Relaxed structures: P63/mmc Os(0001) on P-3m1 Sb2Te(0001)

7 cells of Os(0001) on 3 of Sb2Te(0001), with [5-4-10] along [1-100]; the film is strained by +3.5% and +3.5% in the plane and −1.5% along its normal. The learned potential PET-MAD placed the film on the substrate, for up to three pairs of terminations. DFT then relaxed up to 6 Å on each side of the interface, with the rest of the substrate held and the rest of the film rigid, and the same atoms of each slab alone.

The interface (Os42Sb18Te9), relaxed in r2SCAN+rVV10:
69
Lattice="0 7.4751 0 -6.4736 -3.7375 0 0 0 40.96" pbc="T T F"
Te -2.158 -1.245 6.519
Te -4.315 2.493 6.519
Te 0 2.493 6.519
Sb -4.311 -2.487 8.197
Sb -6.469 1.25 8.197
Sb -2.153 1.25 8.197
Te -4.315 0.002 10.161
Te 0.001 0.002 10.161
Te -2.157 3.739 10.161
Sb -2.158 -1.246 12.08
Sb -4.316 2.492 12.08
Sb 0 2.492 12.08
Te -4.316 -2.492 13.771
Te -2.158 1.246 13.771
Te 0 4.983 13.771
Sb -4.316 0 16.321
Sb 0 0 16.321
Sb -2.158 3.737 16.321
Sb -6.46 -1.23 17.883
Sb -2.178 -1.247 17.873
Sb -4.306 2.47 17.883
Sb -2.143 1.253 20.02
Sb -4.33 4.968 20.025
Sb -0.017 5.007 20.014
Sb -4.324 0.005 21.415
Sb -0.004 0.001 21.77
Sb -2.156 3.729 21.755
Os -5.258 -2.652 24.005
Os -4.318 0.008 24.009
Os -1.541 0.526 24.006
Os -6.15 2.152 24.005
Os -3.388 2.682 24.004
Os -0.625 3.215 24.004
Os -2.468 5.342 24.005
Os -0.001 0.007 26.03
Os -3.696 4.278 26.049
Os -0.93 4.809 26.049
Os -5.557 -1.062 26.056
Os -2.772 -0.531 26.055
Os -4.625 1.617 26.058
Os -1.855 2.149 26.051
Os -1.539 0.547 28.15
Os -5.242 -2.663 28.151
Os -4.316 0.01 28.152
Os -6.171 2.148 28.151
Os -3.391 2.684 28.156
Os -0.62 3.214 28.155
Os -2.466 5.348 28.155
Os -5.551 -1.063 30.295
Os -2.776 -0.529 30.295
Os -0.002 0.005 30.295
Os -4.626 1.607 30.295
Os -1.851 2.141 30.295
Os -3.701 4.277 30.295
Os -0.926 4.811 30.295
Os -5.242 -2.666 32.437
Os -4.317 0.003 32.437
Os -1.543 0.537 32.437
Os -6.167 2.139 32.437
Os -3.393 2.673 32.437
Os -0.618 3.207 32.437
Os -2.468 5.343 32.437
Os -5.552 -1.064 34.477
Os -2.777 -0.53 34.477
Os -0.003 0.004 34.477
Os -4.627 1.606 34.477
Os -1.853 2.14 34.477
Os -3.702 4.275 34.477
Os -0.928 4.809 34.477

The strained slab of P63/mmc Os(0001) alone (Os42), relaxed in r2SCAN+rVV10:
42
Lattice="0 7.4751 0 -6.4736 -3.7375 0 0 0 24" pbc="T T F"
Os -5.243 -2.656 6.786
Os -4.318 0.013 6.786
Os -1.544 0.547 6.786
Os -6.168 2.149 6.786
Os -3.393 2.683 6.786
Os -0.619 3.217 6.786
Os -2.469 5.353 6.786
Os -5.551 -1.053 8.81
Os -2.777 -0.519 8.81
Os -0.003 0.014 8.81
Os -4.627 1.616 8.809
Os -1.852 2.15 8.81
Os -3.702 4.286 8.81
Os -0.927 4.82 8.81
Os -5.242 -2.651 10.922
Os -4.317 0.019 10.922
Os -1.543 0.553 10.922
Os -6.167 2.155 10.922
Os -3.393 2.689 10.922
Os -0.618 3.223 10.922
Os -2.468 5.358 10.922
Os -5.552 -1.056 13.061
Os -2.777 -0.522 13.061
Os -0.003 0.012 13.061
Os -4.627 1.614 13.061
Os -1.852 2.148 13.061
Os -3.702 4.283 13.061
Os -0.928 4.817 13.061
Os -5.244 -2.66 15.203
Os -4.319 0.01 15.203
Os -1.544 0.544 15.203
Os -6.168 2.146 15.203
Os -3.394 2.68 15.203
Os -0.62 3.214 15.203
Os -2.469 5.349 15.203
Os -5.553 -1.057 17.243
Os -2.779 -0.523 17.243
Os -0.004 0.01 17.243
Os -4.628 1.612 17.243
Os -1.854 2.146 17.243
Os -3.703 4.282 17.243
Os -0.929 4.816 17.243

The interface (Os42Sb18Te9), relaxed in r2SCAN+rVV10:
69
Lattice="0 7.4751 0 -6.4736 -3.7375 0 0 0 43.2" pbc="T T F"
Sb -6.469 -3.735 7.531
Sb -4.311 0.003 7.531
Sb -2.154 3.74 7.531
Sb -6.468 -1.238 9.047
Sb -2.152 -1.238 9.047
Sb -4.31 2.499 9.047
Sb -4.319 -2.494 11.348
Sb -2.162 1.243 11.348
Sb -0.004 4.981 11.348
Sb -4.316 0 12.862
Sb 0 0 12.862
Sb -2.158 3.737 12.862
Te -2.158 -1.246 15.413
Te -4.316 2.492 15.413
Te 0 2.492 15.413
Sb -4.316 -2.492 17.104
Sb -2.158 1.246 17.104
Sb 0 4.983 17.104
Te -4.354 -0.046 19.075
Te -6.413 3.732 19.07
Te -2.177 3.796 19.075
Sb -2.147 -1.238 20.994
Sb -4.323 2.481 20.975
Sb -0.017 2.502 20.979
Te -0.001 4.984 22.558
Te -2.16 1.248 23.003
Te -4.317 4.979 22.979
Os -4.628 -0.904 25.203
Os -1.838 -0.341 25.2
Os -3.695 1.764 25.201
Os -0.944 2.321 25.201
Os -5.534 3.922 25.202
Os -2.79 4.461 25.203
Os -0.002 4.986 25.18
Os -5.86 -1.958 27.237
Os -3.086 -1.421 27.237
Os -4.938 0.71 27.237
Os -2.159 1.247 27.226
Os -4.01 3.382 27.237
Os -1.236 3.922 27.237
Os -0.306 6.586 27.238
Os -4.626 -0.887 29.344
Os -1.853 -0.353 29.339
Os -3.7 1.783 29.339
Os -0.927 2.317 29.34
Os -5.549 3.919 29.344
Os -2.776 4.454 29.343
Os -0.001 4.986 29.342
Os -5.858 -1.958 31.484
Os -3.084 -1.424 31.484
Os -4.934 0.711 31.484
Os -2.159 1.245 31.484
Os -4.009 3.381 31.484
Os -1.234 3.915 31.484
Os -0.31 6.585 31.484
Os -4.625 -0.892 33.626
Os -1.851 -0.358 33.626
Os -3.701 1.777 33.626
Os -0.926 2.311 33.626
Os -5.55 3.913 33.626
Os -2.776 4.447 33.626
Os -0.001 4.981 33.626
Os -5.86 -1.96 35.666
Os -3.085 -1.426 35.666
Os -4.935 0.71 35.666
Os -2.16 1.244 35.666
Os -4.01 3.38 35.666
Os -1.236 3.914 35.666
Os -0.311 6.583 35.666
